Relaxed structures: P-3m1 HfTe2(0001) on P-3m1 Ba5Ta4O15(0001)

7 cells of HfTe2(0001) on 3 of Ba5Ta4O15(0001), with [5-4-10] along [1-100]; the film is strained by −4.6% and −4.6% in the plane and +3.4% along its normal. The learned potential PET-MAD placed the film on the substrate, for up to three pairs of terminations. DFT then relaxed up to 6 Å on each side of the interface, with the rest of the substrate held and the rest of the film rigid, and the same atoms of each slab alone.

The interface (30 Ba, 14 Hf, 90 O, 24 Ta and 28 Te atoms), relaxed in r2SCAN+rVV10:
186
Lattice="0 10.0095 0 -8.6685 -5.0047 0 0 0 50.4" pbc="T T F"
Ba -8.667 -1.664 7.466
Ba -2.888 -1.664 7.466
Ba -5.778 3.341 7.466
O -7.263 -4.183 7.778
O -5.778 -1.631 7.784
O -7.197 0.809 7.782
O -4.373 0.821 7.778
O -1.418 0.809 7.782
O -8.667 3.374 7.784
O -2.888 3.374 7.784
O -4.308 5.813 7.782
O -1.484 5.826 7.778
Ta -5.781 0.002 8.628
Ta -0.002 0.002 8.628
Ta -2.891 5.006 8.628
Ba -5.78 -3.336 9.795
Ba -2.891 1.669 9.795
Ba -0.002 6.674 9.795
O -7.253 -0.853 10.098
O -4.303 -0.851 10.096
O -5.78 1.703 10.098
O -0.001 1.703 10.098
O -7.193 4.154 10.096
O -4.363 4.152 10.098
O -1.414 4.154 10.096
O -2.891 6.708 10.098
O -1.474 9.156 10.098
Ta -2.889 -1.667 11.142
Ta -5.779 3.337 11.142
Ta 0 3.337 11.142
O -7.224 -2.502 12.366
O -4.334 -2.502 12.366
Ba -5.779 0 12.366
O -2.889 0 12.366
Ba 0 0 12.366
O -7.224 2.502 12.366
O -4.334 2.502 12.366
O -1.445 2.502 12.366
O -5.779 5.005 12.366
Ba -2.889 5.005 12.366
O 0 5.005 12.366
O -1.445 7.507 12.366
Ta -5.779 -3.337 13.59
Ta -2.889 1.668 13.59
Ta 0 6.673 13.59
O -7.21 -4.162 14.619
O -5.779 -1.685 14.619
O -7.238 0.842 14.619
O -4.32 0.842 14.619
O -1.459 0.842 14.619
O -2.889 3.32 14.619
O -4.348 5.847 14.619
O -1.431 5.847 14.619
O 0 8.325 14.619
Ba -2.889 -1.668 14.864
Ba -5.779 3.337 14.864
Ba 0 3.337 14.864
Ta -5.779 0 16.067
Ta 0 0 16.067
Ta -2.889 5.005 16.067
O -7.203 -0.822 16.924
O -4.355 -0.822 16.924
O -1.424 -0.822 16.924
O -5.779 1.644 16.924
O 0 1.644 16.924
O -7.245 4.183 16.924
O -4.313 4.183 16.924
O -1.466 4.183 16.924
O -2.889 6.649 16.924
Ba -5.779 -3.337 17.453
Ba -2.889 1.668 17.453
Ba 0 6.673 17.453
Ba -2.889 -1.668 19.062
Ba -5.779 3.337 19.062
Ba 0 3.337 19.062
O -7.245 -4.183 19.591
O -5.779 -1.644 19.591
O -7.203 0.822 19.591
O -4.355 0.822 19.591
O -1.424 0.822 19.591
O -2.889 3.361 19.591
O -4.313 5.827 19.591
O -1.466 5.827 19.591
O 0 8.365 19.591
Ta -5.779 0 20.447
Ta 0 0 20.447
Ta -2.889 5.005 20.447
Ba -5.779 -3.337 21.651
Ba -2.889 1.668 21.651
Ba 0 6.673 21.651
O -7.238 -0.842 21.896
O -4.32 -0.842 21.896
O -1.459 -0.842 21.896
O -5.779 1.684 21.896
O 0 1.685 21.896
O -7.21 4.162 21.896
O -4.348 4.163 21.896
O -1.431 4.162 21.896
O -2.889 6.689 21.896
Ta -2.889 -1.668 22.925
Ta -5.779 3.337 22.925
Ta 0 3.337 22.925
O -7.224 -2.502 24.149
O -4.334 -2.502 24.149
Ba -5.779 0 24.149
O -2.889 0 24.149
Ba 0 0 24.149
O -7.224 2.502 24.149
O -4.334 2.502 24.149
O -1.445 2.502 24.149
O -5.779 5.005 24.149
Ba -2.889 5.005 24.149
O 0 5.005 24.149
O -1.445 7.507 24.149
Ta -5.779 -3.337 25.366
Ta -2.889 1.668 25.367
Ta 0 6.673 25.354
O -5.812 -1.7 26.415
O -4.283 0.807 26.413
O -7.233 0.886 26.413
O -1.447 0.892 26.413
O -2.938 3.306 26.413
O -7.18 5.825 26.415
O -1.395 5.821 26.413
O -4.345 5.883 26.415
O -0.04 8.307 26.412
Ba -2.889 -1.667 26.714
Ba -5.778 3.336 26.714
Ba 0 3.337 26.715
Ta -8.665 -4.99 27.88
Ta -5.767 -0.009 27.881
Ta -2.904 4.999 27.88
O -7.257 -0.68 28.727
O -1.485 -0.668 28.72
O -5.613 1.621 28.721
O -7.339 4.064 28.726
O -1.569 4.051 28.722
O -2.741 6.625 28.725
O -8.511 -3.379 28.752
O -4.448 -0.949 28.751
O -4.377 4.328 28.751
Ba -0.002 6.673 28.906
Ba -2.887 1.667 29.068
Ba -5.777 6.673 29.071
Te -6.157 -1.173 32.205
Te -2.437 -0.507 32.197
Te -4.954 2.386 32.198
Te -1.19 3.116 32.195
Te -7.423 5.228 32.206
Te -3.666 5.94 32.205
Te -8.636 1.665 32.331
Hf -7.796 -2.614 34.033
Hf -4.085 -1.916 34.037
Hf -2.85 1.669 34.01
Hf -5.335 4.534 34.036
Hf -6.531 0.944 34.08
Hf -1.637 5.217 34.078
Hf -0.382 8.853 34.079
Te -8.212 -0.485 35.879
Te -4.47 0.23 35.876
Te -0.793 0.98 35.875
Te -6.971 3.103 35.879
Te -3.281 3.79 35.875
Te -5.738 6.674 35.867
Te -2.029 7.386 35.879
Te -6.167 -1.169 39.139
Te -2.451 -0.454 39.139
Te -8.643 1.691 39.139
Te -4.928 2.406 39.139
Te -1.213 3.121 39.139
Te -7.405 5.266 39.139
Te -3.69 5.981 39.139
Hf -7.808 -2.603 40.967
Hf -4.093 -1.888 40.967
Hf -6.57 0.971 40.967
Hf -2.855 1.686 40.967
Hf -5.332 4.546 40.967
Hf -1.617 5.261 40.967
Hf -0.378 8.836 40.967
Te -5.75 -3.315 42.794
Te -8.227 -0.455 42.794
Te -4.512 0.26 42.794
Te -0.797 0.975 42.794
Te -6.989 3.12 42.794
Te -3.273 3.835 42.794
Te -2.035 7.41 42.794

The strained slab of P-3m1 HfTe2(0001) alone (14 Hf and 28 Te atoms), relaxed in r2SCAN+rVV10:
42
Lattice="0 10.0095 0 -8.6685 -5.0047 0 0 0 24" pbc="T T F"
Te -6.16 -1.199 6.7
Te -2.445 -0.484 6.7
Te -8.637 1.661 6.7
Te -4.922 2.376 6.7
Te -1.207 3.091 6.7
Te -7.399 5.236 6.7
Te -3.683 5.951 6.7
Hf -7.802 -2.625 8.533
Hf -4.087 -1.91 8.533
Hf -6.564 0.95 8.533
Hf -2.849 1.665 8.533
Hf -5.326 4.524 8.533
Hf -1.611 5.239 8.533
Hf -0.372 8.814 8.533
Te -8.213 -0.481 10.358
Te -4.498 0.234 10.358
Te -0.783 0.949 10.358
Te -6.975 3.094 10.358
Te -3.26 3.808 10.358
Te -5.736 6.668 10.358
Te -2.021 7.383 10.358
Te -6.149 -1.19 13.661
Te -2.434 -0.475 13.661
Te -8.626 1.67 13.661
Te -4.911 2.385 13.661
Te -1.195 3.1 13.661
Te -7.387 5.245 13.661
Te -3.672 5.96 13.661
Hf -7.791 -2.624 15.489
Hf -4.076 -1.909 15.489
Hf -6.553 0.951 15.489
Hf -2.837 1.666 15.489
Hf -5.314 4.525 15.489
Hf -1.599 5.24 15.489
Hf -0.361 8.815 15.489
Te -8.209 -0.476 17.316
Te -4.494 0.239 17.316
Te -0.779 0.954 17.316
Te -6.971 3.099 17.316
Te -3.256 3.814 17.316
Te -5.733 6.674 17.316
Te -2.018 7.389 17.316
